Relaxed structures from a DFT study of interstitial H near the interface of Si3N4 on the polar faces of GaN

They can include metastable forms and reference structures, such as a clean host or a free molecule. Learned potentials proposed many of the starting structures, and made any amorphous part.

A periodic cell (Ga150H43N292Si100, charge -1), relaxed in HSE06:
585
Lattice="11.0371 11.4701 0 -11.9201 11.4701 0 -0.2932 -0.2245 23.9293" pbc="T T T"
H -4.213 10.292 0.027
H 7.45 10.283 0.065
N -1.754 12.71 0.445
N -0.418 18.116 0.541
N 0.055 6.624 0.569
N -2.734 15.886 0.678
N -2.24 4.409 0.779
N 2.175 8.865 0.844
N -0.931 9.638 0.797
N -7.184 11.093 0.769
N 4.319 11.102 0.771
N -4.925 13.439 0.817
N -8.085 14.18 0.825
N 3.424 14.212 0.811
N 0.328 15.052 0.825
N 5.732 16.442 0.754
N -5.793 16.451 0.751
N 1.714 20.343 0.848
N 0.795 3.55 0.871
N 3.064 5.778 0.905
N -3.159 7.362 0.949
N -6.205 8.083 0.891
N 5.264 8.083 0.907
N -10.254 11.919 0.907
N 1.253 11.914 0.86
N 6.567 13.441 0.879
N 2.624 17.26 0.883
N -3.616 18.833 0.939
N -1.409 21.128 0.867
N -4.056 10.407 1.015
N 9.646 12.696 0.978
N 7.437 10.392 1.067
Ga -3.177 13.974 1.244
Ga -2.24 10.975 1.318
Ga -0.031 13.165 1.348
Ga 4.76 6.265 1.423
Ga 1.796 7.038 1.385
Ga -1.327 7.838 1.361
Ga 0.849 10.193 1.392
Ga -5.393 11.741 1.438
Ga 2.95 12.398 1.426
Ga 8.271 14 1.413
Ga -6.232 14.644 1.4
Ga 5.26 14.656 1.418
Ga 2.154 15.559 1.448
Ga -0.965 16.354 1.407
Ga 4.341 17.72 1.383
Ga 1.342 18.507 1.362
Ga -1.786 19.313 1.371
Ga 0.387 21.663 1.428
Ga 0.42 1.696 1.492
Ga 2.599 4.082 1.485
Ga -0.479 4.873 1.469
Ga -3.614 5.567 1.484
Ga -7.56 9.338 1.487
Ga 3.922 9.356 1.493
Ga 6.101 11.736 1.461
Ga -8.548 12.372 1.46
Ga -4.077 17.032 1.451
Ga -4.472 8.617 1.565
Ga 6.991 8.609 1.583
Ga 9.212 10.92 1.567
N -1.362 7.848 3.327
N -2.254 10.94 3.301
N -0.084 13.218 3.331
N -3.12 13.977 3.266
N -0.952 16.304 3.331
N -1.814 19.314 3.337
N 0.37 1.749 3.447
N -2.696 2.524 3.399
N 2.58 4.001 3.43
N -0.492 4.831 3.389
N -3.593 5.557 3.407
N 4.821 6.318 3.395
N 1.699 7.094 3.371
N -7.565 9.364 3.41
N 3.913 9.369 3.417
N 0.819 10.128 3.367
N -5.385 11.666 3.397
N 6.098 11.66 3.427
N -8.44 12.417 3.417
N 3.04 12.427 3.391
N -6.267 14.732 3.366
N 5.213 14.737 3.388
N 2.131 15.473 3.396
N -4.046 17.019 3.376
N 4.386 17.786 3.372
N 1.251 18.561 3.353
N 0.37 21.594 3.402
N -4.47 8.617 3.47
N 6.999 8.607 3.489
N 9.213 10.911 3.481
Ga -4.905 13.466 3.948
Ga -2.259 4.288 4.038
Ga 3.031 5.808 3.992
Ga -0.043 6.608 4.041
Ga -3.12 7.343 4.029
Ga 2.126 8.868 4.028
Ga -0.943 9.651 3.98
Ga -4.019 10.431 4.006
Ga -10.224 11.917 4.031
Ga 1.248 11.929 3.973
Ga -1.824 12.71 3.987
Ga 6.555 13.466 4.002
Ga -8.012 14.202 4.04
Ga 3.46 14.21 4.027
Ga 0.365 14.983 3.988
Ga -2.707 15.738 3.975
Ga -5.815 16.498 4.022
Ga 5.666 16.504 4.029
Ga 2.593 17.277 3.963
Ga -0.489 18.065 4.02
Ga -3.57 18.8 4.03
Ga 1.688 20.329 4.028
Ga -1.387 1.247 4.073
Ga 0.821 3.52 4.056
Ga -6.244 8.08 4.052
Ga 5.224 8.083 4.07
Ga 7.43 10.413 4.08
Ga -7.128 11.156 4.057
Ga 4.342 11.164 4.059
Ga -1.374 21.093 4.051
N -0.948 9.648 5.942
N -4.911 13.455 5.925
N 0.369 14.98 5.946
N -2.705 15.743 5.929
N 2.586 17.273 5.936
N -1.383 1.226 6.025
N 0.817 3.517 6.002
N -2.257 4.285 5.983
N -5.359 5.033 5.973
N 3.023 5.805 5.96
N -0.062 6.587 5.986
N -3.13 7.348 5.97
N -6.246 8.093 5.989
N 5.223 8.094 6.004
N -9.342 8.871 5.977
N 2.131 8.876 5.977
N -4.021 10.415 5.96
N 7.441 10.407 6.017
N -7.13 11.157 6.001
N 4.338 11.159 6.006
N -10.224 11.922 5.998
N 1.247 11.928 5.954
N -1.826 12.693 5.952
N 6.558 13.453 5.97
N -8.014 14.211 5.991
N 3.459 14.212 5.979
N -5.804 16.5 5.965
N -0.506 18.047 5.966
N -3.578 18.81 5.972
N -1.382 21.105 5.993
Ga -2.722 2.498 6.616
Ga 2.587 4.025 6.622
Ga -0.492 4.796 6.625
Ga -3.596 5.561 6.584
Ga 4.784 6.297 6.607
Ga 1.716 7.088 6.607
Ga -1.373 7.882 6.616
Ga -4.471 8.626 6.58
Ga 6.998 8.613 6.6
Ga -7.576 9.367 6.611
Ga 3.892 9.373 6.62
Ga -10.658 10.144 6.646
Ga 0.81 10.153 6.621
Ga -2.26 10.911 6.611
Ga 9.214 10.905 6.641
Ga -5.356 11.678 6.598
Ga 6.106 11.678 6.629
Ga -8.463 12.432 6.636
Ga 3.001 12.437 6.623
Ga -0.06 13.201 6.615
Ga -3.156 13.96 6.58
Ga -6.241 14.71 6.594
Ga 5.226 14.717 6.604
Ga 2.135 15.494 6.593
Ga -0.94 16.252 6.587
Ga -4.035 17.017 6.566
Ga 4.344 17.769 6.598
Ga 1.275 18.548 6.588
Ga -1.816 19.333 6.621
Ga 0.389 1.732 6.657
N -3.602 5.569 8.518
N -6.691 6.287 8.545
N 1.716 7.088 8.548
N -4.478 8.626 8.524
N 6.992 8.62 8.539
N -7.58 9.353 8.549
N -3.162 13.962 8.533
N -6.25 14.702 8.544
N -0.931 16.253 8.538
N -4.042 17.028 8.502
N 1.274 18.55 8.528
N 0.393 1.728 8.623
N -2.725 2.5 8.566
N 2.583 4.018 8.577
N -0.484 4.793 8.572
N 4.787 6.285 8.553
N -1.37 7.904 8.565
N 3.887 9.355 8.559
N -10.658 10.143 8.609
N 0.813 10.145 8.593
N -2.263 10.905 8.572
N 9.211 10.904 8.596
N -5.369 11.66 8.56
N 6.098 11.663 8.584
N -8.467 12.433 8.588
N 3.001 12.435 8.578
N -0.055 13.195 8.589
N 5.22 14.709 8.553
N 2.133 15.486 8.552
N -1.815 19.365 8.564
Ga -2.275 4.306 9.143
Ga -3.144 7.355 9.137
Ga -6.239 8.078 9.141
Ga 5.227 8.079 9.147
Ga -2.717 15.763 9.125
Ga -0.495 18.061 9.135
Ga -3.59 18.815 9.127
Ga -1.393 1.226 9.205
Ga -5.353 5.017 9.166
Ga 3.012 5.801 9.211
Ga -0.054 6.604 9.16
Ga -9.337 8.848 9.213
Ga 2.129 8.858 9.232
Ga -4.033 10.394 9.193
Ga 7.437 10.394 9.2
Ga -7.154 11.135 9.18
Ga 4.31 11.139 9.187
Ga -1.834 12.694 9.191
Ga -4.925 13.444 9.187
Ga 6.543 13.451 9.199
Ga -8.017 14.217 9.224
Ga 3.451 14.219 9.218
Ga 0.39 14.979 9.234
Ga -5.793 16.482 9.158
Ga 2.572 17.266 9.193
Ga 0.837 3.516 9.26
Ga -0.934 9.678 9.295
Ga -10.207 11.91 9.291
Ga 1.261 11.909 9.279
Ga -1.374 21.143 9.291
N -2.726 15.8 11.048
N -3.584 18.839 11.037
N -1.418 1.24 11.141
N -2.28 4.343 11.062
N -5.337 4.978 11.115
N -0.064 6.634 11.078
N -3.134 7.37 11.051
N -6.224 8.038 11.073
N 5.236 8.044 11.08
N -7.195 11.082 11.115
N 4.271 11.087 11.12
N -1.859 12.705 11.13
N -5.782 16.446 11.105
N 2.564 17.267 11.135
N -0.507 18.094 11.05
N 3 5.805 11.154
N -9.325 8.816 11.158
N 2.137 8.828 11.189
N -4.046 10.385 11.161
N 7.421 10.391 11.165
N -4.926 13.422 11.153
N 6.544 13.431 11.161
N -8.021 14.221 11.175
N 3.449 14.222 11.17
N 0.383 14.991 11.228
N 0.831 3.53 11.254
N -0.929 9.735 11.328
N -10.199 11.895 11.265
N 1.268 11.889 11.254
N -1.367 21.206 11.315
Ga -0.964 16.327 11.647
Ga -2.711 2.565 11.689
Ga -0.521 4.866 11.67
Ga -3.61 5.617 11.734
Ga -6.683 6.246 11.703
Ga 4.797 6.247 11.703
Ga -4.477 8.578 11.717
Ga 6.991 8.581 11.699
Ga -7.544 9.269 11.742
Ga -5.439 11.617 11.72
Ga 6.026 11.628 11.719
Ga -3.146 14.024 11.695
Ga -4.052 17.083 11.712
Ga -1.834 19.359 11.723
Ga 0.352 1.708 11.847
Ga 1.667 7.048 11.838
Ga -1.393 7.892 11.758
Ga 3.922 9.277 11.755
Ga -0.091 13.175 11.842
Ga -6.249 14.679 11.774
Ga 5.217 14.684 11.781
Ga 1.227 18.512 11.8
Ga 2.612 4.051 11.927
Ga -2.352 10.996 11.874
Ga 9.123 10.996 11.864
Ga -8.425 12.424 11.865
Ga 3.037 12.428 11.864
Ga 2.157 15.519 11.915
Ga -10.541 10.092 11.978
Ga 0.923 10.103 12.017
H 0.201 1.522 13.389
H -8.154 12.581 13.443
H 3.251 12.575 13.441
H -0.228 12.969 13.383
N -2.548 2.955 13.533
N -2.97 14.403 13.546
N -0.69 5.195 13.604
N -6.462 6.087 13.593
N 5.026 6.094 13.591
N -4.491 8.264 13.607
N 6.97 8.268 13.582
N -5.796 11.465 13.553
N 5.655 11.5 13.551
N -1.133 16.654 13.574
N -3.845 17.225 13.625
N -1.943 19.269 13.612
N -3.399 5.759 13.651
N -1.498 7.81 13.655
N -7.404 8.654 13.718
N 4.04 8.671 13.742
N 0.939 18.593 13.716
N 2.979 4.281 13.794
N 1.379 7.123 13.763
N 2.487 15.759 13.785
N -9.851 9.799 13.873
N -2.884 11.451 13.937
N 8.573 11.464 13.914
N -6.317 14.59 13.863
N 5.121 14.601 13.879
H -0.011 4.542 14.017
N 1.547 9.807 13.97
H -0.47 15.989 14.002
Si -2.327 4.558 14.093
H -7.213 9.587 14.111
H 4.246 9.602 14.132
H -5.346 14.84 14.074
H 6.088 14.866 14.093
Si -2.77 16.027 14.073
Si -3.538 18.871 14.133
Si -3.086 7.396 14.181
Si -5.98 7.59 14.197
Si 5.483 7.605 14.185
Si -0.678 18.292 14.244
Si -0.24 6.832 14.299
Si -7.337 16.11 14.349
H 0.509 2.682 14.418
H 9.325 10.969 14.448
Si 4.086 16.12 14.355
Si 1.952 19.785 14.439
Si 2.365 8.333 14.494
H -2.145 10.959 14.491
H 0.003 14.096 14.467
Si -4.507 11.155 14.631
Si 6.954 11.187 14.611
Si -6.287 12.795 14.583
Si 5.17 12.82 14.596
Si -3.069 13.168 14.712
Si 8.407 13.184 14.683
N 0.605 3.401 15.137
N 0.096 14.856 15.14
Si -10.511 10.582 15.161
Si 2.218 3.926 15.271
Si 0.873 10.575 15.273
N -4.643 12.825 15.288
N 6.835 12.849 15.281
Si 1.711 15.386 15.256
N -10.32 12.258 15.414
N 1.064 12.25 15.533
N -1.19 22.097 15.513
N -0.832 10.627 15.687
N -2.724 15.774 15.736
N -1.313 1.826 15.808
N -2.254 4.28 15.757
N -8.508 14.223 15.833
N 2.902 14.214 15.816
N -3.481 19.322 15.831
N -5.796 7.631 15.906
N 5.673 7.654 15.892
N -3.034 7.796 15.895
N -4.877 10.151 15.939
N 6.573 10.176 15.905
N -7.234 11.936 15.895
N 4.203 11.944 15.885
N -1.816 13.29 15.914
N -0.419 6.765 16.05
N -0.871 18.239 15.983
Si -0.033 0.782 16.121
Si -0.811 3.447 16.148
N -8.678 8.037 16.114
N -7.17 16.308 16.074
N 4.215 16.327 16.077
N 2.792 8.036 16.177
Si -8.859 12.655 16.243
Si -1.312 14.915 16.167
Si -0.552 12.246 16.307
Si 2.566 12.659 16.28
H -2.438 5.049 16.388
N 1.993 5.271 16.402
Si 7.017 8.591 16.418
H -2.891 16.555 16.354
N 1.463 16.738 16.368
Si -4.454 8.555 16.467
N -10.182 9.991 16.794
Si -7.127 7.925 16.876
Si 4.367 7.942 16.897
N 1.243 9.983 16.902
Si -6.196 10.854 16.925
Si 5.248 10.873 16.894
Si -2.147 19.04 16.864
Si -1.735 7.488 16.979
Si -7.33 14.815 16.962
Si 4.048 14.837 16.964
H -5.46 13.501 17.069
H 5.945 13.562 17.057
Si 0.015 17.224 17.133
Si -0.799 21.628 17.144
Si 3.494 5.399 17.195
Si 0.531 5.768 17.157
Si 2.948 16.89 17.191
Si -0.411 10.147 17.304
N -7.255 9.577 17.49
N 4.222 9.589 17.502
N -0.332 4.233 17.566
Si -8.981 9.151 17.561
Si 2.494 9.163 17.605
N -0.87 15.681 17.605
N -6.191 13.821 17.707
N 5.194 13.841 17.688
N -0.074 0.276 17.811
H -5.154 17.508 17.848
N -9.332 12.843 17.875
N 2.141 12.835 17.929
N -1.644 20.402 17.85
H -4.682 5.832 18.004
N -1.222 8.867 17.964
N -0.606 11.745 18.014
H -2.591 2.205 18.117
N 4.091 6.707 18.099
N 7.061 8.782 18.128
N 6.342 11.601 18.135
N -2.567 17.901 18.059
N 3.501 18.223 18.079
N 3.569 4.011 18.186
N -2.146 6.332 18.19
N -4.416 8.737 18.175
N -5.083 11.57 18.19
N 2.989 15.485 18.153
H -9.885 12.108 18.287
H 1.586 12.097 18.333
N 0.089 18.264 18.536
N 0.593 6.756 18.604
N -1.773 2.21 18.718
H -3.184 13.603 18.715
Si 7.338 10.394 18.824
Si -4.024 17.458 18.79
Si -4.121 10.331 18.897
Si -9.168 14.202 18.9
Si -1.343 3.904 18.969
Si -3.612 5.784 19.013
Si 2.263 14.209 18.953
Si -1.866 15.36 19.047
Si -1.081 0.711 19.108
Si 5.373 12.752 19.118
N -2.261 13.673 19.131
Si -6.047 12.749 19.161
N -9.439 8.884 19.298
N 2.121 8.857 19.343
N 8.971 10.736 19.343
N -3.569 15.9 19.334
Si -1.401 17.995 19.339
Si -0.919 6.478 19.414
Si -1.555 12.139 19.437
N -2.994 4.275 19.504
N -2.503 10.656 19.523
Si -1.838 20.812 19.551
Si -4.99 8.077 19.748
Si 6.514 8.156 19.705
Si -1.37 9.276 19.668
Si 4.298 6.297 19.825
Si 3.713 17.793 19.813
Si 1.605 7.281 19.945
N -6.94 11.365 19.947
N 4.502 11.366 19.933
Si 1.059 18.788 19.906
N 1.444 3.094 19.952
N -7.988 13.696 20.025
N 3.511 13.79 20.047
N 0.901 14.523 19.989
N -0.469 4.935 20.072
N -1.004 16.469 20.054
N 4.751 16.544 20.133
N -6.634 7.968 20.242
N -6.481 16.371 20.185
N 1.988 17.392 20.237
N -4.429 18.344 20.236
N 2.594 5.893 20.274
N -3.992 6.838 20.344
N 4.913 7.949 20.265
N -4.829 9.72 20.337
N 6.674 9.787 20.294
N 5.972 13.89 20.31
N -2.055 19.291 20.256
N -1.568 7.754 20.363
N -5.487 13.942 20.375
Si -4.798 15.511 20.443
Si -9.803 10.1 20.543
N -9.794 11.824 20.461
N 1.727 11.823 20.515
N -0.526 21.441 20.528
Si 1.2 4.682 20.631
N -0.005 9.895 20.589
Si 1.745 10.087 20.587
Si 4.602 14.985 20.639
Si 0.678 16.17 20.594
N -0.528 1.154 20.746
Si -3.623 3.181 20.728
Si -6.999 14.816 20.746
Si -6.703 9.722 20.784
Si 4.783 9.754 20.8
Si -8.147 12.164 20.786
Si 3.368 12.257 20.783
Si 1.128 1.665 20.946
H -0.9 22.255 21.016
H -0.37 10.7 21.11
N -0.913 12.413 21.15
Si 0.71 13.094 21.065
Si -3.231 18.874 21.446
Si -2.785 7.364 21.511
H 0.159 8.204 21.524
N 0.185 18.901 21.546
H -0.382 19.745 21.516
Si -1.988 1.731 21.578
N 0.714 7.351 21.57
N -8.374 9.918 21.643
N 3.15 9.873 21.695
Si -4.216 10.081 21.925
Si 7.289 10.132 21.896
N -3.547 11.747 22.156
N 8.036 11.772 22.163
N -4.558 15.78 22.178
N -3.983 4.054 22.263
N 0.817 4.81 22.349
N 8.203 8.763 22.314
N 0.313 16.335 22.31
N -2.388 17.522 22.347
N -1.91 6.013 22.412
N -3.26 8.751 22.36
N -5.965 10.133 22.398
N 5.558 10.18 22.386
N -7.422 15.091 22.392
N 4.206 15.083 22.366
N 1.66 2.263 22.5
H -5.682 6.076 22.542
H -4.354 12.303 22.453
N -7.848 12.406 22.457
N 3.653 12.421 22.462
Si -2.108 12.734 22.503
N 1.272 13.813 22.536
N -1.792 14.514 22.521
N -1.281 3.014 22.611
H 5.463 6.114 22.56
H 7.248 12.277 22.588
Si -0.629 17.736 22.635
Si -0.138 6.213 22.666
Si -2.948 15.88 22.831
Si -2.438 4.377 22.943
Si -7.44 10.822 22.941
Si 4.07 10.842 22.944
Si 5.486 16.12 22.902
Si -6.148 16.187 22.925
Si -8.509 13.859 23.03
Si 3.067 13.922 23.005
Si -0.042 14.848 23.03
Si 0.414 3.317 23.072
H -1.306 9.39 23.708
H -6.446 7.924 23.804
H 5.021 7.915 23.82
H 1.939 8.637 23.753
H 1.461 20.132 23.757
H -1.83 20.945 23.783
H -3.508 7.29 23.869
H 9.313 12.365 23.898
H -3.953 18.771 23.859
